Relaxed structures: Fm-3m HfC(100) on F-43m ZnS(100)

5 cells of HfC(100) on 4 of ZnS(100), with [031] along [01-1]; the film is strained by +3.7% and +3.7% in the plane and −1.2% along its normal. The learned potential PET-MAD placed the film on the substrate, for up to three pairs of terminations. DFT then relaxed up to 6 Å on each side of the interface, with the rest of the substrate held and the rest of the film rigid, and the same atoms of each slab alone.

The interface (25 C, 25 Hf, 28 S and 28 Zn atoms), relaxed in r2SCAN+rVV10:
106
Lattice="0 7.595 0 -7.595 0 0 0 0 43.2" pbc="T T F"
Zn -5.702 1.901 7.464
Zn -1.904 5.698 7.464
S -3.593 1.901 7.66
S -0.215 1.901 7.665
S -7.39 5.699 7.66
S -4.012 5.699 7.665
Zn -3.8 0.003 9.051
Zn -0.002 0.001 9.051
Zn -3.799 3.799 9.051
Zn -0.002 3.801 9.051
S -5.698 0.018 10.403
S -5.699 3.783 10.402
S -1.901 3.815 10.403
S -1.901 7.58 10.402
Zn -1.898 1.899 11.742
Zn -5.696 5.696 11.742
Zn -5.696 1.901 11.763
Zn -1.898 5.698 11.763
S -3.798 1.899 13.085
S 0 1.899 13.085
S -3.798 5.696 13.085
S 0 5.696 13.085
Zn -3.798 0 14.428
Zn 0 0 14.428
Zn -3.798 3.798 14.428
Zn 0 3.798 14.428
S -5.696 0 15.77
S -1.899 0 15.77
S -5.696 3.798 15.77
S -1.899 3.798 15.77
Zn -5.696 1.899 17.113
Zn -1.899 1.899 17.113
Zn -5.696 5.696 17.113
Zn -1.899 5.696 17.113
S -3.798 1.899 18.456
S 0 1.899 18.456
S -3.798 5.696 18.456
S 0 5.696 18.456
Zn -3.858 0.007 19.809
Zn -7.57 3.791 19.785
Zn -3.824 3.801 19.792
Zn -7.543 7.593 19.803
S -1.893 3.733 21.081
S -1.901 7.583 21.061
S -5.705 3.833 21.158
S -5.705 0.032 21.258
Zn -2.064 5.659 22.322
Zn -1.689 1.833 22.452
Zn -5.54 1.993 22.601
Zn -5.924 5.694 22.602
S -3.936 5.229 23.773
S -3.506 1.705 23.872
S -7.456 2.209 23.9
S -0.351 6.022 23.859
Zn -1.13 4.003 24.64
Zn -3.287 7.186 24.66
Hf -2.437 1.669 26.646
C -1.657 3.901 26.579
Hf -3.992 4.701 26.605
Hf -0.778 6.262 26.642
C -3.149 7.018 26.642
C -0.089 0.826 26.734
C -4.745 2.429 26.711
Hf -6.883 3.091 26.681
C -6.162 5.46 26.687
Hf -5.493 0.147 26.768
C -5.423 0.13 28.913
Hf -0.144 0.911 28.936
C -2.409 1.668 28.877
Hf -4.653 2.423 28.928
C -6.975 3.17 28.902
Hf -1.636 3.954 28.873
C -3.903 4.701 28.876
Hf -6.197 5.433 28.924
C -0.892 6.188 28.89
Hf -3.147 6.951 28.901
Hf -5.438 0.134 31.194
C -0.12 0.896 31.193
Hf -2.4 1.653 31.194
C -4.677 2.415 31.193
Hf -6.957 3.172 31.194
C -1.639 3.934 31.193
Hf -3.919 4.691 31.194
C -6.196 5.453 31.193
Hf -0.881 6.21 31.194
C -3.158 6.972 31.193
C -5.439 0.133 33.497
Hf -0.12 0.895 33.455
C -2.401 1.652 33.497
Hf -4.676 2.414 33.455
C -6.958 3.171 33.497
Hf -1.639 3.933 33.455
C -3.92 4.69 33.497
Hf -6.195 5.452 33.455
C -0.882 6.209 33.497
Hf -3.158 6.971 33.455
Hf -5.438 0.134 35.678
C -0.121 0.892 35.748
Hf -2.4 1.653 35.678
C -4.678 2.411 35.748
Hf -6.957 3.172 35.678
C -1.64 3.93 35.748
Hf -3.919 4.691 35.678
C -6.197 5.449 35.748
Hf -0.881 6.21 35.678
C -3.159 6.968 35.748

The strained slab of Fm-3m HfC(100) alone (25 C and 25 Hf atoms), relaxed in r2SCAN+rVV10:
50
Lattice="0 7.595 0 -7.595 0 0 0 0 22.4" pbc="T T F"
Hf -5.447 0.131 6.715
C -0.131 0.89 6.666
Hf -2.409 1.65 6.715
C -4.688 2.409 6.666
Hf -6.966 3.169 6.715
C -1.65 3.928 6.666
Hf -3.928 4.688 6.715
C -6.207 5.447 6.666
Hf -0.89 6.207 6.715
C -3.169 6.966 6.666
C -5.447 0.13 8.904
Hf -0.13 0.89 8.921
C -2.409 1.649 8.904
Hf -4.687 2.409 8.921
C -6.966 3.168 8.904
Hf -1.649 3.928 8.921
C -3.928 4.687 8.904
Hf -6.206 5.447 8.921
C -0.89 6.206 8.904
Hf -3.168 6.966 8.921
Hf -5.447 0.13 11.2
C -0.13 0.891 11.2
Hf -2.409 1.649 11.2
C -4.686 2.41 11.2
Hf -6.966 3.168 11.2
C -1.649 3.929 11.2
Hf -3.928 4.687 11.2
C -6.205 5.448 11.2
Hf -0.89 6.206 11.2
C -3.167 6.967 11.2
C -5.449 0.129 13.503
Hf -0.129 0.89 13.462
C -2.411 1.648 13.503
Hf -4.686 2.409 13.462
C -6.968 3.167 13.503
Hf -1.648 3.928 13.462
C -3.93 4.686 13.503
Hf -6.205 5.447 13.462
C -0.892 6.205 13.503
Hf -3.167 6.966 13.462
Hf -5.447 0.13 15.685
Hf -2.409 1.649 15.685
Hf -6.966 3.168 15.685
Hf -3.929 4.687 15.685
Hf -0.89 6.206 15.685
C -0.131 0.887 15.754
C -4.688 2.406 15.754
C -1.65 3.926 15.754
C -6.207 5.444 15.754
C -3.169 6.963 15.754

The interface (25 C, 25 Hf, 28 S and 28 Zn atoms), relaxed in r2SCAN+rVV10:
106
Lattice="0 7.595 0 -7.595 0 0 0 0 44.8" pbc="T T F"
S -0.004 1.899 7.11
S -3.802 5.696 7.11
Zn -0.004 0.452 8.72
Zn -0.002 3.349 8.718
Zn -3.801 4.25 8.72
Zn -3.8 7.146 8.718
S -5.699 0.003 9.982
S -1.905 0.003 9.983
S -5.702 3.801 9.983
S -1.901 3.8 9.982
Zn -5.673 1.902 11.336
Zn -1.927 1.902 11.337
Zn -5.725 5.699 11.337
Zn -1.876 5.699 11.336
S -3.8 1.899 12.692
S -0.003 1.899 12.664
S -3.8 5.696 12.664
S -0.003 5.697 12.692
Zn -3.798 0 14.019
Zn 0 0 14.019
Zn -3.798 3.798 14.019
Zn 0 3.798 14.019
S -5.696 0 15.361
S -1.899 0 15.361
S -5.696 3.798 15.361
S -1.899 3.798 15.361
Zn -5.696 1.899 16.704
Zn -1.899 1.899 16.704
Zn -5.696 5.696 16.704
Zn -1.899 5.696 16.704
S -3.798 1.899 18.047
S 0 1.899 18.047
S -3.798 5.696 18.047
S 0 5.696 18.047
Zn -3.798 0 19.389
Zn 0 0 19.389
Zn -3.798 3.798 19.389
Zn 0 3.798 19.389
S -5.695 0.005 20.695
S -1.897 0.005 20.695
S -5.695 3.8 20.781
S -1.896 3.799 20.757
Zn -5.709 1.857 22.1
Zn -1.834 1.859 22.074
Zn -5.666 5.744 22.096
Zn -1.949 5.741 22.067
S -7.573 1.499 23.388
S -3.801 6.108 23.379
S -3.765 1.998 23.482
S -0.014 5.619 23.48
Zn -0.271 3.492 24.178
Zn -3.495 4.125 24.189
Zn -3.747 1.121 25.668
S -1.881 3.793 25.731
Zn -0.005 6.503 25.666
S -5.664 7.592 25.692
C -3.976 0.92 27.78
Hf -6.44 1.563 27.773
Hf -3.377 3.091 27.84
C -5.667 3.802 27.76
Hf -0.366 4.511 27.838
Hf -4.894 6.039 27.772
C -7.359 6.686 27.78
Hf -1.869 0.004 27.92
C -0.974 2.173 27.89
C -2.762 5.433 27.89
Hf -4.175 0.779 30.041
C -6.383 1.508 30.021
C -3.383 3.068 30.049
C -0.355 4.536 30.047
C -4.951 6.094 30.022
Hf -7.159 6.822 30.041
C -1.87 0.005 30.064
Hf -1.1 2.293 30.074
Hf -5.666 3.802 30.07
Hf -2.641 5.311 30.075
Hf -1.87 0.003 32.335
C -4.147 0.765 32.335
Hf -6.427 1.522 32.335
C -1.109 2.284 32.335
Hf -3.389 3.041 32.335
C -5.666 3.803 32.335
Hf -0.351 4.56 32.335
C -2.628 5.322 32.335
Hf -4.908 6.079 32.335
C -7.185 6.841 32.335
C -1.872 0.002 34.638
Hf -4.147 0.764 34.597
C -6.429 1.521 34.638
Hf -1.109 2.283 34.597
C -3.391 3.04 34.638
Hf -5.666 3.802 34.597
C -0.353 4.559 34.638
Hf -2.628 5.321 34.597
C -4.91 6.078 34.638
Hf -7.185 6.84 34.597
Hf -1.87 0.003 36.82
Hf -6.427 1.522 36.82
Hf -3.389 3.041 36.82
Hf -0.351 4.56 36.82
Hf -4.908 6.079 36.82
C -4.149 0.761 36.889
C -1.111 2.28 36.889
C -5.668 3.799 36.889
C -2.63 5.318 36.889
C -7.186 6.837 36.889
